Relaxed structures from a DFT study of these cases:
- MoCl5 adsorbed on a full inhibitor layer of butanoic acid (bound by nPrCOOH → C4H7O* + O* + ½ H2; 3.9 per nm²) on bare Mo(110)
- the reaction MoCl5 → MoCl4* + Cl* at a full inhibitor layer of butanoic acid (bound by nPrCOOH → C4H7O* + O* + ½ H2; 3.9 per nm²) on bare Mo(110)
- the reaction [O]* + MoCl5 → Cl* + [O]MoCl4 at a full inhibitor layer of butanoic acid (bound by nPrCOOH → C4H7O* + O* + ½ H2; 3.9 per nm²) on bare Mo(110)
- the reaction MoCl5 → MoCl4* + Cl* at a full inhibitor layer of butanoic acid (bound by nPrCOOH → C4H7O* + O* + ½ H2; 3.9 per nm²), less one molecule per cell, on bare Mo(110)

They can include metastable forms and reference structures, such as a clean host or a free molecule. Learned potentials proposed many of the starting structures, and made any amorphous part.

A slab (C20Cl5H35Mo89O10, net moment 2 μB), relaxed in r2SCAN+rVV10 with the first 44 atoms held:
159
Lattice="12.9631 0 0 -6.1003 11.8623 0 0 0 25" pbc="T T F"
Mo 6.482 0 6
Mo 9.15 0.539 6
Mo 11.819 1.078 6
Mo 1.525 1.618 6
Mo 4.194 2.157 6
Mo 6.863 2.696 6
Mo 9.532 3.235 6
Mo -0.762 3.774 6
Mo 1.906 4.314 6
Mo 4.575 4.853 6
Mo 7.244 5.392 6
Mo -3.05 5.931 6
Mo -0.381 6.47 6
Mo 2.288 7.01 6
Mo 4.957 7.549 6
Mo 7.625 8.088 6
Mo -2.669 8.627 6
Mo 0 9.166 6
Mo 2.669 9.706 6
Mo 5.338 10.245 6
Mo -4.957 10.784 6
Mo -2.288 11.323 6
Mo 0 0 8.223
Mo 2.669 0.539 8.223
Mo 5.338 1.078 8.223
Mo 8.007 1.618 8.223
Mo 10.676 2.157 8.223
Mo 0.381 2.696 8.223
Mo 3.05 3.235 8.223
Mo 5.719 3.774 8.223
Mo 8.388 4.314 8.223
Mo -1.906 4.853 8.223
Mo 0.763 5.392 8.223
Mo 3.431 5.931 8.223
Mo 6.1 6.47 8.223
Mo 8.769 7.01 8.223
Mo -1.525 7.549 8.223
Mo 1.144 8.088 8.223
Mo 3.813 8.627 8.223
Mo 6.482 9.166 8.223
Mo -3.813 9.706 8.223
Mo -1.144 10.245 8.223
Mo 1.525 10.784 8.223
Mo 4.194 11.323 8.223
Mo 9.128 0.538 10.414
Mo 4.203 2.169 10.399
Mo 9.532 3.255 10.439
Mo -0.399 6.515 10.425
Mo 2.322 6.987 10.405
Mo 2.683 9.649 10.399
Mo 0.386 11.853 10.444
Mo 11.805 1.101 10.48
Mo 1.536 1.652 10.454
Mo 6.846 2.679 10.46
Mo -0.763 3.789 10.46
Mo 1.926 4.332 10.48
Mo 4.58 4.837 10.516
Mo 7.272 5.396 10.52
Mo -3.03 5.936 10.461
Mo 4.986 7.524 10.49
Mo 7.612 8.085 10.453
Mo -2.67 8.633 10.477
Mo -0.018 9.171 10.462
Mo 5.349 10.27 10.461
Mo -4.951 10.799 10.468
Mo -2.263 11.352 10.46
Mo 0.791 5.427 12.525
Mo 2.619 0.619 12.602
Mo 8.016 1.61 12.6
Mo 10.634 2.078 12.631
Mo 5.705 3.768 12.594
Mo 3.839 8.613 12.569
Mo -3.773 9.828 12.575
Mo 1.599 10.758 12.565
Mo 4.158 11.26 12.643
Mo 0.047 0.166 12.696
Mo 5.276 1.087 12.67
Mo 0.363 2.776 12.698
Mo 2.989 3.22 12.7
Mo 8.372 4.281 12.653
Mo -1.887 4.871 12.683
Mo 8.81 7.161 12.712
Mo -1.534 7.558 12.74
Mo 1.168 8.061 12.678
Mo 6.533 9.15 12.677
Mo -1.11 10.281 12.72
Mo 6.053 6.457 12.799
Mo 3.474 6.039 12.938
O 11.374 0.577 13.837
O 4.913 9.754 13.797
O -1.312 3.241 13.856
O 2.727 7.697 13.926
O 6.839 4.826 13.956
C 6.996 0.137 14.079
O 9.537 5.387 14.066
O 7.585 10.454 14.089
C -4.33 11.36 14.178
C -2.659 6.552 14.279
O -0.452 11.668 14.278
O 1.589 3.3 14.378
C 0.925 4.455 14.368
C 0.117 8.739 14.376
O -1.214 8.957 14.36
Cl 4.649 2.704 14.648
Cl 7.299 7.637 14.599
H 8.184 1.886 14.677
C 7.664 0.966 15.132
H 3.246 11.486 15.284
H -0.789 4.93 15.495
Mo 5.588 5.112 15.501
Cl 3.285 5.517 15.453
H 2.962 0.519 15.614
C -3.926 11.618 15.6
C 0.285 4.827 15.674
C -2.583 6.922 15.748
H 1.755 9.201 15.668
H 6.918 1.438 15.777
C 0.729 8.833 15.756
C 8.754 0.263 15.949
H 0.636 5.837 15.916
H -2.977 7.94 15.85
H 0.5 1.038 15.969
H 10.177 1.894 15.964
H -1.531 7.001 16.042
H -3.474 10.7 16.006
H 0.854 7.798 16.109
H 8.611 5.875 16.386
C 0.987 0.19 16.461
H -0.112 10.672 16.508
H 7.114 11.245 16.482
H 0.008 2.941 16.646
C 9.668 1.237 16.676
H 10.081 4.99 16.663
C 9.646 5.995 16.704
H 2.16 11.457 16.66
C 0.529 3.881 16.843
H -1.093 9.263 16.826
C -0.06 9.62 16.8
H 1.594 3.644 16.905
Cl 6.957 3.778 16.858
Cl 5.663 6.756 17.129
H 10.436 0.696 17.232
H 9.11 1.863 17.375
C 1.413 0.564 17.872
H 2.148 1.373 17.862
H -1.026 4.689 18.123
C -3.288 6.54 18.124
C 0.045 4.481 18.154
H -3.811 7.499 18.176
C 0.57 9.473 18.179
H 1.614 9.796 18.18
H 0.563 5.42 18.369
H -4.239 11.574 18.386
H 0.558 0.898 18.464
H -2.265 6.697 18.476
H 0.555 8.429 18.504
H 9.177 5.857 18.813
H 0.036 10.063 18.924
H 0.228 3.804 18.99

A slab (C20Cl5H35Mo89O10, net moment 2.1 μB), relaxed in r2SCAN+rVV10 with the first 44 atoms held:
159
Lattice="12.9631 0 0 -6.1003 11.8623 0 0 0 25" pbc="T T F"
Mo 6.482 0 6
Mo 9.15 0.539 6
Mo 11.819 1.078 6
Mo 1.525 1.618 6
Mo 4.194 2.157 6
Mo 6.863 2.696 6
Mo 9.532 3.235 6
Mo -0.762 3.774 6
Mo 1.906 4.314 6
Mo 4.575 4.853 6
Mo 7.244 5.392 6
Mo -3.05 5.931 6
Mo -0.381 6.47 6
Mo 2.288 7.01 6
Mo 4.957 7.549 6
Mo 7.625 8.088 6
Mo -2.669 8.627 6
Mo 0 9.166 6
Mo 2.669 9.706 6
Mo 5.338 10.245 6
Mo -4.957 10.784 6
Mo -2.288 11.323 6
Mo 0 0 8.223
Mo 2.669 0.539 8.223
Mo 5.338 1.078 8.223
Mo 8.007 1.618 8.223
Mo 10.676 2.157 8.223
Mo 0.381 2.696 8.223
Mo 3.05 3.235 8.223
Mo 5.719 3.774 8.223
Mo 8.388 4.314 8.223
Mo -1.906 4.853 8.223
Mo 0.763 5.392 8.223
Mo 3.431 5.931 8.223
Mo 6.1 6.47 8.223
Mo 8.769 7.01 8.223
Mo -1.525 7.549 8.223
Mo 1.144 8.088 8.223
Mo 3.813 8.627 8.223
Mo 6.482 9.166 8.223
Mo -3.813 9.706 8.223
Mo -1.144 10.245 8.223
Mo 1.525 10.784 8.223
Mo 4.194 11.323 8.223
Mo 4.199 2.144 10.342
Mo 9.131 0.532 10.429
Mo 6.863 2.681 10.436
Mo 9.534 3.249 10.439
Mo 4.598 4.838 10.444
Mo 2.325 6.975 10.407
Mo 2.672 9.648 10.433
Mo 11.813 1.094 10.488
Mo 1.539 1.639 10.454
Mo -0.753 3.776 10.474
Mo 1.901 4.324 10.458
Mo 7.272 5.416 10.506
Mo -3.039 5.947 10.463
Mo -0.386 6.501 10.484
Mo 4.988 7.552 10.477
Mo 7.626 8.102 10.483
Mo -2.652 8.634 10.504
Mo -0.011 9.172 10.477
Mo 5.348 10.275 10.484
Mo -4.953 10.79 10.49
Mo -2.271 11.345 10.461
Mo 0.387 11.845 10.455
Mo 2.641 0.672 12.594
Mo 5.285 1.123 12.609
Mo 7.992 1.622 12.594
Mo 10.655 2.09 12.625
Mo 3.104 3.26 12.589
Mo 5.645 3.712 12.551
Mo 8.331 4.269 12.643
Mo 0.79 5.444 12.619
Mo 3.828 8.606 12.593
Mo -3.794 9.859 12.617
Mo 1.584 10.775 12.649
Mo 0.046 0.213 12.727
Mo -1.922 4.882 12.653
Mo 3.415 5.974 12.678
Mo 6.102 6.434 12.688
Mo 1.152 8.062 12.698
Mo 6.547 9.121 12.713
Mo 4.15 11.257 12.669
Mo 0.359 2.831 12.754
Mo 8.849 7.138 12.788
Mo -1.608 7.629 12.766
Mo -1.115 10.298 12.767
O -1.298 3.31 13.839
O 6.735 4.786 13.8
O 4.914 9.732 13.817
O 11.358 0.594 13.857
O 2.785 7.512 13.879
C 6.939 0.278 14.091
C 2.341 4.49 14.146
O 9.463 5.42 14.054
O -5.343 10.47 14.115
C -4.336 11.423 14.174
O 0.978 4.219 14.293
C -2.426 6.314 14.283
O -0.523 11.834 14.299
O -1.093 8.948 14.391
C 0.281 8.977 14.356
H 8.127 2.071 14.593
Cl 7.165 7.549 14.667
C 7.546 1.211 15.103
H 3.921 5.461 15.24
C 2.976 4.931 15.439
H 3.089 0.582 15.465
H 9.274 0.007 15.557
H 6.744 1.755 15.618
H 1.952 9.5 15.584
C -3.855 11.748 15.558
C -1.95 6.237 15.7
C 0.864 9.423 15.671
H -2.701 9.943 15.723
H 3.945 3.052 15.812
H -1.04 6.829 15.759
H -1.654 5.193 15.883
H 2.311 5.645 15.943
H 0.467 10.419 15.894
H 1.452 0.418 16.098
C 8.563 0.642 16.095
H 9.897 2.348 16.129
H 8.368 5.33 16.249
C -3.421 10.502 16.329
C 3.284 3.739 16.354
H -3.454 7.599 16.438
H 2.352 3.195 16.542
H -4.293 9.856 16.465
H 0.93 7.525 16.706
Cl 5.834 11.211 16.74
H 8.035 -0.001 16.806
C 9.294 1.757 16.827
C -2.961 6.679 16.767
Cl 4.253 7.936 16.798
H -0.59 8.405 16.884
C 0.496 8.52 16.853
C 8.974 5.608 17.112
H 8.587 2.431 17.317
H 4.871 4.7 17.474
H 9.477 4.706 17.47
H -1.908 11.464 17.541
H 9.963 1.357 17.588
C 3.93 4.175 17.66
H -2.399 6.939 17.671
C -2.801 10.847 17.674
H 8.3 5.952 17.898
Mo 5.468 9.399 17.985
H 3.278 4.853 18.216
C 0.971 9.119 18.169
H 2.047 9.295 18.159
H -2.509 9.944 18.215
H 4.143 3.316 18.299
H -3.502 11.4 18.305
H 0.478 10.077 18.358
Cl 7.403 8.533 18.729
H 0.75 8.459 19.01
Cl 4.324 10.057 19.801

A slab (C20Cl5H35Mo89O10, net moment 2 μB), relaxed in r2SCAN+rVV10 with the first 44 atoms held:
159
Lattice="12.9631 0 0 -6.1003 11.8623 0 0 0 25" pbc="T T F"
Mo 6.482 0 6
Mo 9.15 0.539 6
Mo 11.819 1.078 6
Mo 1.525 1.618 6
Mo 4.194 2.157 6
Mo 6.863 2.696 6
Mo 9.532 3.235 6
Mo -0.762 3.774 6
Mo 1.906 4.314 6
Mo 4.575 4.853 6
Mo 7.244 5.392 6
Mo -3.05 5.931 6
Mo -0.381 6.47 6
Mo 2.288 7.01 6
Mo 4.957 7.549 6
Mo 7.625 8.088 6
Mo -2.669 8.627 6
Mo 0 9.166 6
Mo 2.669 9.706 6
Mo 5.338 10.245 6
Mo -4.957 10.784 6
Mo -2.288 11.323 6
Mo 0 0 8.223
Mo 2.669 0.539 8.223
Mo 5.338 1.078 8.223
Mo 8.007 1.618 8.223
Mo 10.676 2.157 8.223
Mo 0.381 2.696 8.223
Mo 3.05 3.235 8.223
Mo 5.719 3.774 8.223
Mo 8.388 4.314 8.223
Mo -1.906 4.853 8.223
Mo 0.763 5.392 8.223
Mo 3.431 5.931 8.223
Mo 6.1 6.47 8.223
Mo 8.769 7.01 8.223
Mo -1.525 7.549 8.223
Mo 1.144 8.088 8.223
Mo 3.813 8.627 8.223
Mo 6.482 9.166 8.223
Mo -3.813 9.706 8.223
Mo -1.144 10.245 8.223
Mo 1.525 10.784 8.223
Mo 4.194 11.323 8.223
Mo 9.134 0.536 10.433
Mo 1.543 1.637 10.445
Mo 4.198 2.169 10.373
Mo 6.866 2.686 10.442
Mo 9.537 3.255 10.447
Mo 2.312 6.967 10.405
Mo 2.673 9.647 10.429
Mo 11.801 1.096 10.473
Mo -0.761 3.785 10.46
Mo 1.914 4.304 10.466
Mo 4.596 4.836 10.456
Mo 7.267 5.41 10.501
Mo -3.037 5.955 10.474
Mo -0.402 6.503 10.453
Mo 4.98 7.546 10.473
Mo 7.619 8.101 10.461
Mo -2.656 8.645 10.498
Mo -0.015 9.175 10.476
Mo 5.348 10.269 10.484
Mo -4.956 10.785 10.482
Mo -2.266 11.352 10.462
Mo 0.386 11.856 10.457
Mo 2.684 0.617 12.564
Mo 5.308 1.127 12.619
Mo 8.012 1.63 12.602
Mo 10.675 2.101 12.641
Mo 5.643 3.708 12.571
Mo 8.361 4.281 12.643
Mo 0.758 5.46 12.623
Mo 3.829 8.596 12.587
Mo -3.8 9.831 12.61
Mo 1.578 10.769 12.642
Mo 0.048 0.224 12.716
Mo 0.392 2.76 12.684
Mo 3.071 3.293 12.675
Mo -1.833 4.859 12.687
Mo 3.415 5.94 12.672
Mo 6.098 6.432 12.69
Mo 8.832 7.159 12.736
Mo 1.168 8.034 12.683
Mo 6.536 9.126 12.692
Mo 4.145 11.262 12.663
Mo -1.582 7.612 12.753
Mo -1.103 10.301 12.768
O 11.367 0.585 13.85
O 6.755 4.795 13.784
O 4.915 9.74 13.797
O -1.204 3.29 13.865
O 2.818 7.485 13.874
O 9.507 5.373 14.034
C 6.968 0.262 14.1
O -5.362 10.46 14.104
O 1.681 3.355 14.232
C 2 4.738 14.247
C -4.382 11.44 14.151
C -2.565 6.434 14.277
C 0.314 8.986 14.33
O -0.493 11.848 14.316
O -1.06 8.957 14.381
H 8.182 2.05 14.586
Cl 7.198 7.527 14.699
C 7.624 1.175 15.102
H 3.198 11.724 15.449
C 2.09 0.01 15.538
H 2.878 0.772 15.462
H 2.024 9.415 15.528
C 0.937 9.371 15.645
H 6.852 1.712 15.666
C 2.376 5.123 15.657
H 2.52 6.201 15.721
H 0.46 1.395 15.768
H 4.504 4.791 15.756
C -2.367 6.575 15.754
H 10.154 2.156 15.866
H -0.617 5.339 15.897
H 0.584 10.369 15.924
C 8.69 0.569 16.023
H 3.547 3.333 15.955
H -1.855 7.512 15.957
H -2.121 4.464 16.094
H -3.566 11.014 16.061
C 3.597 4.394 16.227
H -3.359 6.633 16.215
C 0.899 0.561 16.327
H 1.503 4.867 16.277
C -1.609 5.392 16.361
H -5.971 11.649 16.391
H 0.813 7.386 16.494
Cl 4.6 7.942 16.548
C 9.583 1.635 16.64
C 0.574 8.414 16.785
H 2.085 11.853 16.801
H -0.505 8.457 16.944
Cl 7.313 5.164 17.085
H 8.999 2.376 17.192
H 10.301 1.187 17.329
Mo 6.606 7.295 17.343
Cl 8.202 8.879 17.564
C 1.316 1.023 17.714
H 2.084 1.799 17.653
C 3.669 4.536 17.742
C -1.494 5.504 17.874
H 3.68 5.586 18.041
H 2.37 8.762 17.959
H 4.568 4.067 18.146
C 1.285 8.787 18.078
H 2.801 4.071 18.216
H -0.97 6.416 18.168
H 1.722 0.196 18.301
H 0.467 1.435 18.263
H -0.947 4.655 18.289
H -2.483 5.525 18.339
H 1.005 9.793 18.399
H 1.024 8.097 18.883
Cl 6.031 7.164 19.534

A slab (C20Cl5H35Mo89O10, net moment 2 μB), relaxed in r2SCAN+rVV10 with the first 44 atoms held:
159
Lattice="12.9631 0 0 -6.1003 11.8623 0 0 0 25" pbc="T T F"
Mo 6.482 0 6
Mo 9.15 0.539 6
Mo 11.819 1.078 6
Mo 1.525 1.618 6
Mo 4.194 2.157 6
Mo 6.863 2.696 6
Mo 9.532 3.235 6
Mo -0.762 3.774 6
Mo 1.906 4.314 6
Mo 4.575 4.853 6
Mo 7.244 5.392 6
Mo -3.05 5.931 6
Mo -0.381 6.47 6
Mo 2.288 7.01 6
Mo 4.957 7.549 6
Mo 7.625 8.088 6
Mo -2.669 8.627 6
Mo 0 9.166 6
Mo 2.669 9.706 6
Mo 5.338 10.245 6
Mo -4.957 10.784 6
Mo -2.288 11.323 6
Mo 0 0 8.223
Mo 2.669 0.539 8.223
Mo 5.338 1.078 8.223
Mo 8.007 1.618 8.223
Mo 10.676 2.157 8.223
Mo 0.381 2.696 8.223
Mo 3.05 3.235 8.223
Mo 5.719 3.774 8.223
Mo 8.388 4.314 8.223
Mo -1.906 4.853 8.223
Mo 0.763 5.392 8.223
Mo 3.431 5.931 8.223
Mo 6.1 6.47 8.223
Mo 8.769 7.01 8.223
Mo -1.525 7.549 8.223
Mo 1.144 8.088 8.223
Mo 3.813 8.627 8.223
Mo 6.482 9.166 8.223
Mo -3.813 9.706 8.223
Mo -1.144 10.245 8.223
Mo 1.525 10.784 8.223
Mo 4.194 11.323 8.223
Mo 9.129 0.544 10.429
Mo 1.538 1.634 10.439
Mo 4.186 2.157 10.369
Mo 6.86 2.689 10.447
Mo 9.537 3.254 10.45
Mo 2.324 6.982 10.408
Mo 2.678 9.658 10.418
Mo 11.803 1.093 10.475
Mo -0.758 3.775 10.465
Mo 1.909 4.32 10.46
Mo 4.595 4.836 10.462
Mo 7.272 5.414 10.503
Mo -3.031 5.95 10.482
Mo -0.379 6.493 10.495
Mo 4.986 7.554 10.47
Mo 7.624 8.098 10.466
Mo -2.652 8.632 10.496
Mo -0.013 9.175 10.478
Mo 5.353 10.276 10.476
Mo -4.95 10.786 10.486
Mo -2.269 11.348 10.463
Mo 0.382 11.858 10.451
Mo 2.648 0.639 12.598
Mo 5.3 1.129 12.619
Mo 8.008 1.627 12.605
Mo 10.662 2.105 12.642
Mo 3.07 3.271 12.62
Mo 5.652 3.713 12.566
Mo 0.79 5.427 12.588
Mo 3.827 8.637 12.57
Mo -3.789 9.834 12.61
Mo 1.585 10.784 12.623
Mo 0.048 0.209 12.707
Mo 0.374 2.788 12.655
Mo 8.354 4.275 12.65
Mo -1.867 4.887 12.701
Mo 3.393 6.003 12.703
Mo 6.102 6.449 12.68
Mo 1.152 8.077 12.674
Mo 6.544 9.127 12.696
Mo -1.129 10.308 12.74
Mo 4.149 11.272 12.666
Mo 8.841 7.143 12.758
Mo -1.574 7.62 12.781
O -1.216 3.293 13.848
O 6.744 4.801 13.784
O 4.928 9.757 13.799
O 11.371 0.597 13.852
O 2.803 7.564 13.883
O 9.482 5.419 14.045
C 6.956 0.217 14.107
O 1.479 3.839 14.139
O -5.347 10.451 14.096
C 2.516 4.758 14.209
C -4.35 11.416 14.18
C -2.539 6.44 14.317
O -0.507 11.814 14.301
C 0.198 8.792 14.394
O -1.138 8.988 14.402
H 8.168 1.994 14.624
Cl 7.144 7.55 14.718
C 7.61 1.114 15.123
H 3.176 11.642 15.418
H -0.148 5.111 15.544
H 2.943 0.615 15.581
C 2.937 5.036 15.62
H 3.781 5.73 15.605
C -3.995 11.768 15.594
H 6.841 1.636 15.706
H 1.868 9.191 15.664
C -2.426 6.606 15.808
C 0.832 8.855 15.763
H 0.593 1.413 15.862
H 10.152 2.039 15.944
C 8.67 0.465 16.021
H 4.227 3.356 15.98
H -1.725 7.411 16.031
H 10.393 4.477 16.13
H 2.116 5.562 16.125
H 0.914 7.809 16.099
H -3.632 10.858 16.093
H -3.409 6.945 16.153
H 2.522 3.026 16.264
H 6.937 11.657 16.292
C 0.915 0.491 16.362
C 3.307 3.775 16.406
H 0.023 10.708 16.509
C -0.541 5.082 16.563
C -2.041 5.328 16.566
C 9.567 1.494 16.691
Cl 4.534 8.154 16.685
C 0.088 9.663 16.822
H 2.054 11.717 16.767
H -0.946 9.313 16.899
H -0.286 4.104 16.979
Cl 7.06 5.161 17.034
H -0.024 5.847 17.151
H 8.985 2.219 17.267
H 10.272 1.011 17.369
Mo 6.511 7.328 17.381
H -2.402 5.42 17.594
Cl 8.189 8.816 17.65
C 1.253 0.767 17.82
H 2.108 1.441 17.909
C 3.485 4.071 17.888
H 4.222 4.859 18.054
H 1.822 9.862 18.121
C 0.778 9.542 18.174
H 0.41 1.229 18.336
H 2.543 4.399 18.334
H -4.6 11.705 18.346
H 3.824 3.187 18.432
H 0.78 8.505 18.52
H 0.279 10.145 18.934
Cl 5.972 7.131 19.578

A slab (C20H35Mo88O10), relaxed in r2SCAN+rVV10 with the first 44 atoms held:
153
Lattice="12.9631 0 0 -6.1003 11.8623 0 0 0 25" pbc="T T F"
Mo 6.482 0 6
Mo 9.15 0.539 6
Mo 11.819 1.078 6
Mo 1.525 1.618 6
Mo 4.194 2.157 6
Mo 6.863 2.696 6
Mo 9.532 3.235 6
Mo -0.762 3.774 6
Mo 1.906 4.314 6
Mo 4.575 4.853 6
Mo 7.244 5.392 6
Mo -3.05 5.931 6
Mo -0.381 6.47 6
Mo 2.288 7.01 6
Mo 4.957 7.549 6
Mo 7.625 8.088 6
Mo -2.669 8.627 6
Mo 0 9.166 6
Mo 2.669 9.706 6
Mo 5.338 10.245 6
Mo -4.957 10.784 6
Mo -2.288 11.323 6
Mo 0 0 8.223
Mo 2.669 0.539 8.223
Mo 5.338 1.078 8.223
Mo 8.007 1.618 8.223
Mo 10.676 2.157 8.223
Mo 0.381 2.696 8.223
Mo 3.05 3.235 8.223
Mo 5.719 3.774 8.223
Mo 8.388 4.314 8.223
Mo -1.906 4.853 8.223
Mo 0.763 5.392 8.223
Mo 3.431 5.931 8.223
Mo 6.1 6.47 8.223
Mo 8.769 7.01 8.223
Mo -1.525 7.549 8.223
Mo 1.144 8.088 8.223
Mo 3.813 8.627 8.223
Mo 6.482 9.166 8.223
Mo -3.813 9.706 8.223
Mo -1.144 10.245 8.223
Mo 1.525 10.784 8.223
Mo 4.194 11.323 8.223
Mo 9.131 0.53 10.438
Mo 4.199 2.142 10.355
Mo 9.532 3.258 10.448
Mo 4.595 4.825 10.446
Mo 2.326 6.966 10.401
Mo 7.628 8.111 10.444
Mo 2.677 9.647 10.429
Mo 11.811 1.096 10.494
Mo 1.537 1.631 10.469
Mo 6.862 2.681 10.453
Mo -0.757 3.78 10.497
Mo 1.899 4.312 10.462
Mo 7.263 5.413 10.48
Mo -3.038 5.956 10.478
Mo -0.382 6.499 10.477
Mo 4.986 7.548 10.459
Mo -2.64 8.647 10.48
Mo -0.013 9.169 10.475
Mo 5.355 10.274 10.491
Mo -4.948 10.789 10.492
Mo -2.273 11.345 10.47
Mo 0.387 11.847 10.459
Mo 2.628 0.63 12.613
Mo 5.283 1.126 12.629
Mo 7.992 1.626 12.607
Mo 10.647 2.105 12.642
Mo 3.11 3.238 12.595
Mo 5.657 3.735 12.564
Mo 0.789 5.441 12.625
Mo 6.169 6.492 12.631
Mo 8.854 7.113 12.631
Mo 3.83 8.603 12.579
Mo -3.831 9.797 12.618
Mo 1.564 10.771 12.642
Mo 0.029 0.214 12.733
Mo 8.345 4.279 12.658
Mo -1.898 4.885 12.695
Mo 3.408 5.964 12.662
Mo 1.169 8.04 12.666
Mo 6.495 9.121 12.7
Mo 4.138 11.267 12.676
Mo 0.357 2.821 12.773
Mo -1.558 7.589 12.772
Mo -1.114 10.299 12.771
O 6.741 4.908 13.785
O 4.93 9.728 13.819
O 11.348 0.594 13.87
O -1.299 3.302 13.879
O 2.803 7.503 13.873
C 6.945 0.26 14.105
C 2.36 4.484 14.143
O 9.415 5.478 14.059
O 7.609 10.348 14.123
C -4.4 11.357 14.192
O 0.996 4.215 14.301
C -2.602 6.489 14.303
C 0.321 9.021 14.29
O -0.518 11.848 14.32
O -1.052 8.965 14.387
H 8.148 2.051 14.6
C 7.596 1.171 15.112
H 3.956 5.433 15.24
C 2.996 4.932 15.436
H 2.058 9.486 15.428
H 3.178 11.733 15.452
H 2.931 0.523 15.589
C 0.992 9.319 15.602
C -4.032 11.707 15.605
H 6.819 1.698 15.679
C -2.45 6.656 15.787
H 0.642 1.429 15.884
H 10.119 2.159 15.896
H 3.907 3.032 15.858
H 2.346 5.667 15.927
C 8.662 0.565 16.031
H -0.739 5.364 16.005
H 0.883 7.211 16.035
H -1.907 7.578 15.99
H 0.568 10.231 16.037
H -3.703 10.787 16.109
H -2.271 4.54 16.151
H -3.457 6.758 16.214
H 6.889 11.701 16.285
C 0.906 0.483 16.372
C 3.249 3.744 16.371
C -1.743 5.456 16.43
H 2.297 3.23 16.536
C 0.821 8.153 16.589
C 9.546 1.63 16.663
H 2.058 11.835 16.801
H -0.18 8.197 17.024
H 8.955 2.365 17.216
H 2.874 8.071 17.26
H 10.262 1.182 17.354
H 4.818 4.684 17.532
C 3.861 4.18 17.693
C 1.874 8.183 17.686
C 1.252 0.717 17.835
H 2.145 1.338 17.937
C -1.675 5.573 17.945
H 3.205 4.877 18.22
H 1.849 9.129 18.234
H 4.039 3.327 18.35
H -1.134 6.472 18.252
H -4.654 11.634 18.349
H 0.435 1.22 18.357
H -1.163 4.713 18.38
H -2.675 5.624 18.383
H 1.72 7.377 18.406
